Relaxed structures from a DFT study of the I2 stacking fault on (0001) in a random wurtzite Ga0.25In0.75N alloy

They can include metastable forms and reference structures, such as a clean host or a free molecule. Learned potentials proposed many of the starting structures, and made any amorphous part.

The alloy (18 Ga, 54 In and 72 N atoms), relaxed in r2SCAN:
144
Lattice="10.3611 -5.982 0 0 11.964 0 -1.7269 -0.997 16.7895" pbc="T T T"
In 6.887 6.056 0.223
Ga 8.572 -2.958 0.343
In 6.854 -0.062 0.342
In -0.001 0.031 0.305
In 8.661 3.013 0.343
In -0.011 5.912 0.342
In 3.497 5.954 0.318
Ga 5.194 -2.946 0.365
Ga 3.461 -0.07 0.391
In 1.682 2.955 0.415
In 5.131 2.983 0.36
In 1.863 9.011 0.407
N 8.732 -2.882 2.348
N 5.099 -2.91 2.357
N 3.461 -0.158 2.377
N 6.896 6.025 2.391
N 0.033 0.007 2.456
N 6.879 0.018 2.468
N 5.005 3.035 2.533
N 8.65 2.983 2.498
N 0.004 5.837 2.491
N 3.473 5.823 2.481
N 1.718 3.103 2.586
N 1.913 9.001 2.575
In 8.66 -4.917 3.09
Ga 3.523 -1.982 3.144
Ga 0.01 3.987 3.115
In 6.858 4.007 3.138
In 1.738 6.914 3.144
In 5.139 7.036 3.12
In 6.899 -1.99 3.165
In 8.64 0.938 3.19
In 1.802 0.991 3.152
In 5.125 0.96 3.196
Ga 3.403 3.995 3.159
In 0.069 9.96 3.18
N -0.017 3.984 5.074
N 3.453 4.016 5.115
N 8.671 -4.947 5.242
N 3.6 -1.92 5.183
N 1.928 0.903 5.312
N 8.484 0.861 5.334
N 6.885 4.006 5.285
N 1.66 6.963 5.269
N 5.164 7.204 5.282
N 0.014 9.926 5.323
N 6.8 -1.914 5.351
N 5.196 0.843 5.379
Ga 5.19 -2.892 5.916
In 8.626 -2.926 5.944
Ga 3.531 -0.061 5.929
In 5.13 2.947 5.915
In 1.717 2.996 5.881
In 3.452 6.016 5.921
In 6.888 6.056 5.932
In 1.83 8.971 5.942
In 0.056 0.001 5.955
Ga 6.873 -0.033 5.984
In 8.604 2.914 5.971
In -0.042 5.929 6.045
N 5.227 -2.963 7.889
N 3.451 -0.017 7.897
N 7.058 0.063 7.968
N 1.57 3.103 8.046
N 8.804 -2.888 8.09
N 0.005 -0.035 8.103
N 8.624 2.802 8.122
N 5.083 3.035 8.062
N 3.296 6.049 8.058
N 6.898 6.013 8.074
N 1.739 8.774 8.116
N 0.009 5.945 8.253
In 3.465 -2.021 8.687
In 6.969 -1.969 8.706
Ga 8.672 0.944 8.73
In 5.219 0.985 8.667
In 1.746 1.059 8.715
In 6.899 3.965 8.724
In 5.101 7 8.722
In 0.002 9.881 8.743
In 8.647 -4.925 8.781
Ga 0.009 3.998 8.813
In 3.343 4.05 8.805
Ga 1.71 6.918 8.773
N 8.665 0.979 10.697
N 3.5 -1.977 10.829
N 5.204 1.019 10.826
N 0.013 3.822 10.82
N 1.863 6.873 10.763
N 8.575 -4.857 10.933
N 7.033 -2.104 10.875
N 1.758 1.191 10.886
N 6.873 4.02 10.855
N 5.01 6.875 10.874
N 0.009 10.002 10.889
N 3.292 4.077 10.964
In 0.044 5.916 11.426
Ga 8.682 -2.996 11.5
In 3.449 0.035 11.548
In 6.949 -0.034 11.504
In 0.004 0.091 11.536
Ga 1.723 3.039 11.548
In 8.602 2.981 11.534
In 1.758 8.911 11.486
In 5.202 -3.06 11.563
In 5.109 3.047 11.56
Ga 3.432 5.953 11.566
In 6.834 6.01 11.612
N 8.66 -2.983 13.461
N 1.902 3.066 13.535
N 3.587 5.917 13.592
N 0.029 6.02 13.589
N 1.695 8.947 13.624
N 5.157 -3.186 13.71
N 3.474 -0.023 13.688
N 6.91 -0.01 13.654
N -0.031 0.064 13.681
N 5.181 3.144 13.722
N 8.453 3.103 13.7
N 6.738 5.934 13.789
In 0.053 3.973 14.235
Ga 3.503 4.028 14.246
In 8.533 -4.955 14.337
In 6.903 -2.058 14.303
In 8.651 1.04 14.348
In 5.193 1.076 14.341
Ga 6.829 4.036 14.338
In 1.823 6.937 14.333
In -0.033 9.993 14.337
In 3.438 -2.05 14.391
In 1.742 1.04 14.374
Ga 5.142 6.938 14.378
N 3.458 3.961 16.224
N 6.905 4.005 16.3
N 5.142 -4.803 16.42
N 0.026 3.943 16.385
N 8.456 -4.878 16.503
N 6.877 -2.126 16.458
N 0.111 -1.917 16.498
N 1.689 0.813 16.549
N 5.177 0.979 16.484
N -1.636 6.977 16.506
N 1.917 7.02 16.499
N 3.311 -2.074 16.551

The alloy (18 Ga, 54 In and 72 N atoms), relaxed in r2SCAN:
144
Lattice="10.3611 -5.982 0 0 11.964 0 0 1.994 16.7886" pbc="T T T"
In 8.581 -2.919 0.306
Ga 5.182 2.948 0.343
In 1.726 3.033 0.341
In 8.587 2.951 0.319
In 6.837 5.919 0.278
In 10.342 5.972 0.312
In 5.23 8.956 0.346
Ga 10.334 0.047 0.385
In 3.566 0.055 0.397
Ga 6.912 0.077 0.409
In 3.435 5.931 0.367
In 1.729 8.915 0.356
N 5.179 2.859 2.342
N 6.814 0.104 2.389
N 8.607 3.022 2.446
N 0.123 6.096 2.376
N 8.606 -2.943 2.459
N 1.756 3.005 2.485
N 6.721 6.006 2.469
N 10.351 5.959 2.474
N 1.739 8.835 2.504
N 5.203 8.825 2.503
N 3.624 0.045 2.568
N 3.456 6.088 2.55
Ga 5.233 1.033 3.138
In 0.021 4.06 3.115
Ga 1.759 6.981 3.117
Ga 5.135 6.982 3.135
In 8.562 6.982 3.128
In 6.854 -1.916 3.152
In 1.767 0.982 3.17
In 8.634 1.014 3.159
In 6.848 3.95 3.184
In 3.528 3.99 3.157
In 0.007 9.907 3.192
In 3.467 9.921 3.15
N 1.724 6.977 5.075
N 5.185 7.004 5.096
N 5.322 1.081 5.18
N 6.889 -1.764 5.307
N 1.735 0.952 5.317
N 8.53 1.081 5.346
N 3.656 3.897 5.316
N 10.213 3.851 5.334
N 0.038 4.028 5.263
N 8.608 6.993 5.278
N 3.391 9.961 5.274
N 6.923 3.832 5.369
In 8.614 -2.922 5.937
In 3.554 0.005 5.942
Ga 6.916 0.107 5.917
In 10.359 0.072 5.941
Ga 5.258 2.933 5.93
In 6.856 5.935 5.909
In 3.453 5.989 5.884
In 5.177 9.001 5.921
In 1.786 2.99 5.958
Ga 8.601 2.959 5.981
In 10.328 5.905 5.97
In 1.689 8.923 6.045
N 6.958 0.031 7.889
N 5.179 2.973 7.9
N 8.784 3.054 7.962
N 3.299 6.095 8.045
N 8.628 -2.964 8.085
N 3.47 -0.199 8.118
N 1.736 2.952 8.11
N 10.353 5.793 8.119
N 6.808 6.026 8.051
N 0.172 6.086 8.086
N 5.024 9.036 8.061
N 1.737 8.937 8.255
In 6.827 -1.97 8.723
In 1.732 0.902 8.748
In 5.197 0.968 8.693
In 8.7 1.024 8.704
In 6.948 3.979 8.661
In 3.475 4.054 8.717
In 8.623 6.947 8.723
Ga 0.035 9.916 8.725
In 0.018 4.051 8.782
Ga 1.735 6.989 8.811
In 5.074 7.036 8.808
Ga 3.439 9.909 8.776
N 0.019 9.948 10.689
N 5.249 1.005 10.836
N 6.929 4.017 10.813
N 1.733 6.812 10.816
N 3.591 9.861 10.77
N 6.737 -2.101 10.88
N 10.315 -1.861 10.942
N 8.768 0.889 10.87
N 1.744 1.013 10.897
N 3.489 4.194 10.888
N 8.593 6.985 10.853
N 5.02 7.056 10.962
In 1.76 8.905 11.408
In 3.506 -0.062 11.499
In 5.182 3.026 11.53
In 8.661 2.956 11.5
In 1.749 3.073 11.525
Ga 0.045 5.985 11.517
In 10.329 5.96 11.537
In 8.573 -2.982 11.576
In 6.958 -0.075 11.582
Ga 3.436 6.047 11.552
In 6.828 6.027 11.588
Ga 5.158 8.924 11.563
N 0.005 6.003 13.491
N 3.582 6.108 13.544
N 3.477 -0.016 13.649
N 8.592 2.992 13.64
N 5.307 8.865 13.587
N 1.723 9.019 13.558
N 8.499 -3.086 13.738
N 6.95 -0.222 13.735
N 1.74 3.037 13.669
N 5.196 2.972 13.659
N 10.185 6.076 13.706
N 6.886 6.112 13.759
Ga 6.893 -2.111 14.311
In 10.286 -1.994 14.275
In 1.71 1.002 14.326
In 10.343 4.008 14.341
In 3.491 4.078 14.329
In 1.734 7.006 14.292
Ga 5.204 6.985 14.297
Ga 8.555 7.005 14.342
In 3.533 9.907 14.28
In 5.246 0.957 14.379
In 8.64 0.987 14.388
In 6.885 4.044 14.395
N 6.906 -2.044 16.276
N 5.122 6.793 16.325
N 8.614 6.946 16.307
N 10.339 -1.956 16.427
N 3.492 9.934 16.421
N 1.799 1.001 16.493
N 5.37 1.057 16.538
N 10.341 3.865 16.487
N 3.556 4.088 16.487
N 1.555 7.076 16.467
N 8.618 1.203 16.588
N 6.766 3.926 16.552

The alloy (18 Ga, 54 In and 72 N atoms), relaxed in r2SCAN:
144
Lattice="10.3611 -5.982 0 0 11.964 0 1.7269 -0.997 16.7849" pbc="T T T"
In 10.334 -5.901 0.311
In 10.302 -0.078 0.33
In 3.476 0.056 0.343
In 3.446 5.9 0.303
In 6.919 5.97 0.25
In 5.312 -2.967 0.378
Ga 8.597 -2.944 0.353
Ga 6.917 -0.07 0.401
Ga 1.681 3.044 0.386
In 5.15 3.005 0.381
In 8.597 2.971 0.387
In 1.758 8.965 0.361
N 8.507 -2.915 2.344
N 6.915 -0.157 2.383
N 1.831 3.11 2.375
N 6.908 5.83 2.428
N 10.342 -5.935 2.465
N 3.496 0.02 2.491
N 10.327 0.005 2.457
N 3.459 5.832 2.458
N 1.743 8.945 2.515
N 5.356 -2.965 2.55
N 8.465 3.031 2.554
N 5.177 3.123 2.558
In 8.564 -4.93 3.122
Ga 6.954 -1.98 3.145
In 1.756 1.073 3.115
Ga 3.471 3.994 3.115
Ga 6.859 4.008 3.143
In 5.183 6.916 3.13
In 3.52 -2.004 3.178
In 10.328 -2.005 3.152
In 5.267 1.015 3.151
In 8.582 0.953 3.202
In 10.319 3.997 3.158
In 1.732 6.897 3.187
N 3.446 3.991 5.073
N 6.907 4.028 5.102
N 7.046 -1.919 5.183
N 8.609 -4.758 5.283
N 10.247 -1.918 5.341
N 5.389 0.915 5.312
N 1.768 1.041 5.262
N 10.345 4.003 5.303
N 1.579 6.836 5.331
N 5.113 6.967 5.257
N 3.47 9.926 5.324
N 8.652 0.841 5.382
In 10.34 -5.905 5.927
In 5.282 -2.994 5.947
Ga 8.638 -2.891 5.916
Ga 6.984 -0.059 5.93
In 8.58 2.948 5.906
In 5.177 3.005 5.885
In 1.72 3.067 5.937
In 6.9 6.02 5.926
In 3.518 0.004 5.953
Ga 10.327 -0.036 5.982
In 3.416 5.932 6.048
In 1.703 8.89 5.974
N 8.68 -2.962 7.889
N 6.904 -0.018 7.898
N 10.512 0.061 7.964
N 5.026 3.107 8.048
N 10.355 -5.95 8.071
N 3.464 -0.036 8.103
N 8.534 3.034 8.052
N 1.899 3.099 8.083
N 6.75 6.05 8.063
N 1.721 8.782 8.127
N 5.197 8.773 8.121
N 3.467 5.947 8.255
In 6.921 -2.019 8.695
In 10.425 -1.969 8.703
In 8.674 0.986 8.661
In 5.201 1.063 8.717
In 10.349 3.964 8.713
Ga 1.765 6.92 8.73
In 8.559 6.999 8.722
In 3.46 9.882 8.746
In 1.744 1.061 8.77
Ga 3.462 4 8.813
In 6.804 4.049 8.807
Ga 5.165 6.919 8.782
N 1.752 6.946 10.695
N 6.964 -1.972 10.84
N 8.657 1.018 10.818
N 3.461 3.824 10.819
N 10.319 4.012 10.845
N 5.319 6.872 10.775
N 10.491 -2.106 10.869
N 3.471 -1.965 10.896
N 1.675 1.132 10.923
N 5.21 1.201 10.886
N 8.478 6.866 10.874
N 6.757 4.074 10.963
In 3.495 5.912 11.431
In 10.39 -0.043 11.505
In 3.459 0.095 11.533
Ga 1.77 2.986 11.51
Ga 5.174 3.056 11.539
In 5.224 8.913 11.498
In 1.691 8.954 11.506
In 8.669 -3.069 11.558
In 6.9 0.048 11.551
In 8.567 3.034 11.58
Ga 6.897 5.948 11.563
In 10.313 6 11.603
N 1.731 3.001 13.479
N 5.342 3.115 13.517
N 7.059 5.91 13.586
N 3.467 6.013 13.595
N 5.179 8.957 13.646
N 8.629 -3.217 13.7
N 6.896 0.011 13.692
N 10.329 -0.03 13.652
N 3.425 0.065 13.678
N 1.541 9.062 13.663
N 8.635 3.109 13.751
N 10.251 5.904 13.775
Ga 6.962 4.028 14.245
In 10.332 -2.062 14.345
In 5.169 1.108 14.347
In 3.485 3.97 14.26
Ga 10.299 4.007 14.336
In 5.277 6.926 14.31
Ga 8.65 6.892 14.343
In 1.71 7.012 14.324
In 3.404 9.98 14.293
In 6.945 -2.025 14.364
In 1.653 1.038 14.384
In 8.631 1.036 14.408
N 6.914 3.967 16.22
N 8.789 -4.943 16.341
N 10.384 3.953 16.298
N 3.456 -1.969 16.446
N 3.415 3.851 16.422
N 10.211 -2.076 16.517
N 7.021 -1.915 16.514
N 5.012 1.122 16.512
N 1.725 6.947 16.469
N 5.267 6.965 16.474
N 12.05 -4.77 16.58
N 8.6 0.813 16.573

The alloy (18 Ga, 54 In and 72 N atoms), relaxed in r2SCAN:
144
Lattice="10.3611 -5.982 0 0 11.964 0 0 -1.994 16.7866" pbc="T T T"
In 8.597 -4.905 0.25
In 3.45 3.956 0.332
In 6.83 3.999 0.284
In 10.321 4.007 0.3
In 1.682 6.928 0.318
In 5.185 7.037 0.327
In 3.543 -1.961 0.388
Ga 6.913 -2.012 0.355
Ga 10.36 -2.047 0.383
In 8.58 0.89 0.358
Ga 5.234 1 0.387
In 1.776 1.062 0.356
N 6.799 -2.091 2.348
N 8.615 -4.988 2.408
N 5.215 1.137 2.372
N 0.137 3.869 2.363
N 8.615 0.938 2.502
N 1.788 1.13 2.521
N 3.464 3.862 2.501
N 6.727 3.976 2.463
N 10.35 3.996 2.452
N 1.706 6.942 2.459
N 5.148 7.134 2.499
N 3.603 -2.036 2.554
In 8.629 -2.97 3.132
In 0.032 0.05 3.129
Ga 1.772 2.999 3.105
Ga 5.142 2.98 3.082
In 8.563 2.991 3.125
In 3.457 5.935 3.137
Ga 5.218 -2.978 3.166
In 6.849 -0.068 3.156
In 3.532 0.038 3.165
In -0.001 5.879 3.168
In 6.862 6.023 3.166
In 1.76 8.962 3.152
N 1.73 3.022 5.066
N 5.187 3.003 5.056
N 5.32 -2.924 5.199
N 8.529 -2.901 5.329
N 3.654 -0.076 5.328
N 10.211 -0.146 5.319
N 0.047 0.035 5.279
N 8.609 3.005 5.279
N 3.401 5.969 5.266
N 6.9 6.19 5.322
N 1.733 8.925 5.307
N 6.919 -0.167 5.351
Ga 6.922 -3.891 5.914
Ga 5.256 -1.057 5.929
In 6.855 1.937 5.898
In 3.451 2.016 5.887
In 0.005 2.074 5.923
In 5.18 4.999 5.919
In 1.796 -1.005 5.97
Ga 8.599 -1.03 5.979
In 10.326 1.909 5.967
In 8.627 5.046 5.955
In 3.548 7.973 5.951
In 1.69 4.95 6.054
N 6.963 -3.96 7.885
N 5.183 -1.011 7.899
N 8.786 -0.932 7.96
N 6.808 2.038 8.044
N 3.302 2.113 8.045
N 1.741 -1.04 8.118
N 10.351 1.803 8.122
N 0.178 2.099 8.074
N 5.022 5.047 8.06
N 8.632 5.009 8.095
N 3.464 7.775 8.12
N 1.736 4.954 8.261
In 5.197 -3.022 8.676
In 8.704 -2.965 8.694
In 6.953 -0.008 8.664
In 3.478 0.069 8.712
In 8.621 2.96 8.73
Ga 0.033 5.928 8.736
In 6.83 6.003 8.719
In 0.021 0.064 8.778
Ga 1.737 3.004 8.809
In 5.077 3.05 8.812
Ga 3.438 5.922 8.781
In 1.729 8.877 8.756
N 0.017 5.959 10.705
N 5.239 -2.98 10.814
N 6.944 0.033 10.82
N 1.738 2.825 10.812
N 3.584 5.882 10.775
N 10.314 -5.854 10.934
N 8.769 -3.104 10.857
N 3.491 0.207 10.883
N 8.588 3.017 10.863
N 6.742 5.881 10.875
N 1.741 8.993 10.904
N 5.021 3.081 10.968
In 1.761 4.913 11.421
In 8.664 -1.05 11.515
In 5.186 -0.963 11.51
In 1.747 -0.908 11.527
Ga 0.047 1.991 11.5
In 10.321 1.982 11.535
In 3.505 7.924 11.506
In 6.946 -4.051 11.561
In 6.828 2.047 11.589
Ga 3.443 2.057 11.552
Ga 5.159 4.959 11.559
In 8.57 5.013 11.605
N 0.016 2 13.458
N 3.607 2.108 13.544
N 5.218 -1.023 13.631
N 5.3 4.932 13.575
N 1.717 5.005 13.582
N 6.913 -4.181 13.702
N 8.598 -1.056 13.667
N 1.744 -0.941 13.673
N 10.164 2.108 13.703
N 3.469 7.982 13.658
N 6.881 2.142 13.762
N 8.487 4.938 13.787
In 10.311 -5.96 14.31
In 10.327 0.03 14.31
In 3.526 0.062 14.324
In 1.743 2.969 14.28
Ga 5.205 3.067 14.267
In 3.509 5.942 14.288
Ga 6.866 5.935 14.334
In 1.693 8.988 14.325
In 8.648 -3.092 14.387
In 5.237 -3.01 14.412
In 6.901 0.053 14.362
Ga 8.537 3.045 14.351
N 6.855 -5.814 16.318
N 8.579 3.027 16.313
N 5.114 3.053 16.253
N 10.292 -0.027 16.442
N 1.585 2.867 16.449
N 3.412 6.001 16.426
N 1.759 -2.969 16.483
N 3.64 -0.087 16.474
N 6.809 -0.071 16.506
N 0.028 0.131 16.465
N 8.65 -3.201 16.581
N 5.362 -2.897 16.584

The alloy (18 Ga, 54 In and 72 N atoms), relaxed in r2SCAN:
144
Lattice="10.3611 -5.982 0 0 11.964 0 1.7269 0.997 16.7887" pbc="T T T"
In 8.57 -4.905 0.285
In 3.5 -1.965 0.315
Ga 6.918 -1.953 0.339
Ga 10.325 -2.007 0.346
In 1.752 1.044 0.317
In 3.472 3.992 0.323
In 6.874 4.019 0.296
In 10.319 3.995 0.319
In 5.198 6.979 0.325
In 8.571 0.892 0.39
Ga 5.254 0.958 0.401
In 1.716 6.897 0.367
N 10.356 -1.98 2.309
N 6.876 -1.85 2.341
N 5.328 0.943 2.397
N 8.521 0.915 2.54
N 1.732 1.016 2.467
N 10.337 3.951 2.473
N 3.529 4.124 2.486
N 6.94 4.145 2.469
N 1.866 6.849 2.522
N 5.198 6.839 2.498
N 8.457 6.961 2.464
N 3.437 9.941 2.454
In 8.588 -2.926 3.09
In 3.506 -0.001 3.131
Ga 6.91 -0.012 3.137
In 5.252 2.989 3.136
In 1.757 3.061 3.102
Ga 3.523 5.976 3.14
Ga 6.875 5.989 3.12
In 10.3 6.001 3.127
In 5.203 8.932 3.092
In 10.356 -0.01 3.2
In 8.592 2.957 3.214
In 1.725 8.899 3.178
N 3.482 5.99 5.095
N 6.921 6.004 5.086
N 7.014 0.047 5.183
N 5.133 8.962 5.229
N 8.624 -2.769 5.261
N 3.462 -0.042 5.287
N 5.374 2.89 5.305
N 1.768 3.036 5.254
N 10.339 6.001 5.281
N 1.577 8.835 5.331
N 10.257 0.078 5.379
N 8.65 2.83 5.398
In 10.344 -3.912 5.932
Ga 8.633 -0.904 5.909
Ga 6.976 1.92 5.922
In 8.589 4.94 5.92
In 5.2 4.983 5.896
In 1.744 5.062 5.942
In 6.911 8.007 5.907
In 5.257 -1.009 5.956
In 3.51 1.987 5.961
Ga 10.331 1.961 5.999
In 3.428 7.938 6.039
In 1.697 10.891 5.968
N 8.677 -0.975 7.882
N 6.903 1.973 7.894
N 10.514 2.058 7.974
N 10.354 -3.957 8.075
N 5.181 -1.201 8.124
N 3.461 1.951 8.11
N 8.537 5.032 8.062
N 1.905 5.086 8.088
N 5.034 5.095 8.052
N 6.747 8.042 8.05
N 1.719 10.78 8.122
N 3.466 7.942 8.251
In 8.554 -2.973 8.719
In 6.915 -0.034 8.679
In 10.425 0.02 8.692
In 8.674 2.98 8.659
In 5.2 3.052 8.718
In 10.351 5.959 8.727
Ga 1.764 8.918 8.732
In 3.453 -0.091 8.766
In 1.743 3.05 8.781
Ga 3.468 5.992 8.809
In 6.802 6.046 8.814
Ga 5.161 8.91 8.78
N 1.747 8.949 10.698
N 6.961 0.013 10.819
N 8.666 3.02 10.816
N 3.466 5.815 10.814
N 5.31 8.869 10.773
N 8.468 -3.096 10.871
N 10.493 -0.111 10.858
N 3.465 0.026 10.916
N 1.677 3.116 10.936
N 5.215 3.195 10.886
N 10.318 6.014 10.859
N 6.748 6.071 10.971
In 3.486 7.903 11.425
In 5.229 -1.055 11.505
In 10.392 1.948 11.511
In 6.911 2.031 11.519
In 3.473 2.091 11.544
Ga 1.774 4.981 11.497
In 1.682 10.947 11.532
In 10.295 -3.959 11.612
In 8.67 -1.064 11.553
Ga 5.171 5.044 11.554
In 8.56 5.035 11.58
Ga 6.887 7.949 11.561
N 1.743 4.99 13.454
N 5.337 5.092 13.547
N 6.944 1.977 13.643
N 7.032 7.922 13.577
N 3.44 7.996 13.584
N 8.637 -1.193 13.693
N 5.189 -1.003 13.656
N 10.327 1.956 13.663
N 3.47 2.066 13.694
N 1.52 11.063 13.696
N 10.209 -4.031 13.793
N 8.621 5.13 13.751
Ga 8.59 -3.031 14.35
In 3.403 0.011 14.29
In 1.663 3.021 14.327
In 3.472 5.959 14.275
Ga 6.947 6.048 14.252
Ga 10.271 6.039 14.348
In 5.238 8.918 14.292
In 1.699 8.995 14.345
In 10.369 -0.085 14.352
In 6.959 -0.023 14.388
In 5.258 3.056 14.361
In 8.629 3.051 14.379
N 6.876 6.015 16.222
N 8.569 -2.802 16.349
N 10.332 6.031 16.305
N 3.449 0.014 16.431
N 3.314 5.85 16.439
N 5.157 8.957 16.433
N 10.363 -0.174 16.524
N 5.374 2.907 16.535
N 8.534 2.931 16.531
N 12.041 2.937 16.492
N 1.722 3.135 16.489
N 7.065 0.082 16.551

The alloy (18 Ga, 54 In and 72 N atoms), relaxed in r2SCAN:
144
Lattice="10.3611 -5.982 0 0 11.964 0 -1.7269 0.997 16.7894" pbc="T T T"
In 8.6 -4.912 0.24
Ga 6.924 -1.999 0.302
In 3.461 4.004 0.332
In 6.85 3.978 0.266
In 10.306 4.001 0.296
In 5.169 7.008 0.314
In 3.493 -1.917 0.377
Ga 5.197 0.947 0.399
In 8.603 0.869 0.379
In 1.783 1.043 0.384
Ga -0.008 3.995 0.369
In 1.693 6.915 0.374
N 6.894 -2.021 2.274
N 8.631 -4.983 2.4
N 5.066 0.916 2.386
N 6.887 3.952 2.427
N 0.063 4.119 2.356
N -0.039 9.943 2.441
N 3.41 -1.826 2.541
N 8.759 0.852 2.53
N 3.502 4.151 2.493
N 1.736 6.839 2.539
N 5.023 6.952 2.485
N 1.873 0.971 2.554
In 8.677 -2.935 3.047
In 5.148 -2.943 3.133
In 0.031 -0.004 3.144
In 6.872 -0.032 3.147
Ga 0.055 5.954 3.12
Ga 3.426 5.996 3.136
In 6.864 5.983 3.126
In 1.713 8.931 3.13
Ga 3.479 0.027 3.189
In 5.152 2.934 3.175
In 8.617 2.902 3.169
In 1.778 3.044 3.158
N 0.025 5.969 5.079
N 3.476 6.014 5.098
N 8.686 -2.955 5.208
N 3.588 0.072 5.215
N 5.188 -2.775 5.296
N 6.798 0.073 5.339
N 8.483 2.846 5.322
N 1.921 2.917 5.322
N 6.901 5.991 5.277
N 1.666 8.96 5.263
N 0.004 11.92 5.299
N 5.204 2.828 5.367
In 6.912 -3.923 5.931
Ga 5.191 -0.903 5.922
In 8.641 -0.932 5.916
Ga 3.528 1.94 5.928
In 5.144 4.935 5.908
In 1.75 5.002 5.91
In 3.46 8.015 5.919
In 1.813 -0.999 5.952
In 0.061 1.991 5.955
Ga 6.876 1.952 5.983
In 8.61 4.895 5.977
In -0.036 7.921 6.038
N 5.232 -0.972 7.892
N 3.454 1.984 7.898
N 7.061 2.054 7.962
N 6.909 -3.96 8.074
N 8.813 -0.897 8.069
N 0.009 1.955 8.105
N 8.626 4.795 8.129
N 5.087 5.031 8.053
N 1.582 5.103 8.062
N 3.298 8.045 8.06
N 1.734 10.769 8.122
N 0.01 7.941 8.251
In 3.467 -0.027 8.677
In 6.979 0.022 8.694
Ga 8.671 2.933 8.732
In 5.227 2.983 8.662
In 1.748 3.057 8.716
In 6.898 5.958 8.73
In 5.109 8.991 8.721
In 8.654 -2.928 8.779
Ga 0.011 5.993 8.808
In 3.356 6.047 8.816
Ga 1.709 8.914 8.776
In 0.002 11.875 8.758
N 8.653 2.965 10.699
N 3.508 0.014 10.818
N 5.214 3.02 10.817
N 0.011 5.816 10.812
N 1.857 8.872 10.769
N 8.586 -2.864 10.932
N 7.043 -0.112 10.86
N 0.012 0.027 10.907
N 1.762 3.196 10.886
N 6.861 6.013 10.864
N 5.018 8.866 10.876
N 3.297 6.071 10.973
In 0.036 7.905 11.421
Ga 8.684 -1.002 11.499
In 6.937 1.946 11.512
In 3.457 2.031 11.52
In 0.018 2.09 11.537
In 8.592 4.968 11.528
In 1.774 10.912 11.501
In 5.216 -1.063 11.553
Ga 1.717 5.046 11.551
In 5.105 5.032 11.589
Ga 3.43 7.951 11.561
In 6.848 8.006 11.616
N 8.657 -0.996 13.456
N 1.88 5.096 13.542
N 3.483 1.973 13.645
N 3.567 7.925 13.579
N -0.008 8.002 13.58
N 5.181 -1.196 13.694
N 1.729 -0.997 13.651
N 6.871 1.949 13.664
N 0.014 2.064 13.683
N 8.43 5.088 13.692
N 5.158 5.118 13.762
N 6.767 7.934 13.799
In 8.59 -2.957 14.346
In 8.606 3.017 14.324
In 1.794 3.061 14.35
In 0.02 5.968 14.274
Ga 6.812 6.032 14.342
Ga 3.484 6.051 14.255
In 1.775 8.936 14.31
Ga 5.136 8.922 14.336
In -0.049 11.983 14.302
In 6.919 -0.094 14.35
In 3.499 -0.028 14.391
In 5.17 3.03 14.392
N 3.411 6.029 16.229
N 5.119 -2.835 16.324
N 6.855 6.015 16.296
N -0.009 0.034 16.444
N -0.134 5.875 16.434
N 6.922 -0.2 16.522
N 1.906 2.928 16.512
N 8.582 2.95 16.46
N -1.687 3.147 16.519
N 1.674 9.008 16.459
N 3.612 0.068 16.554
N 5.071 2.876 16.555
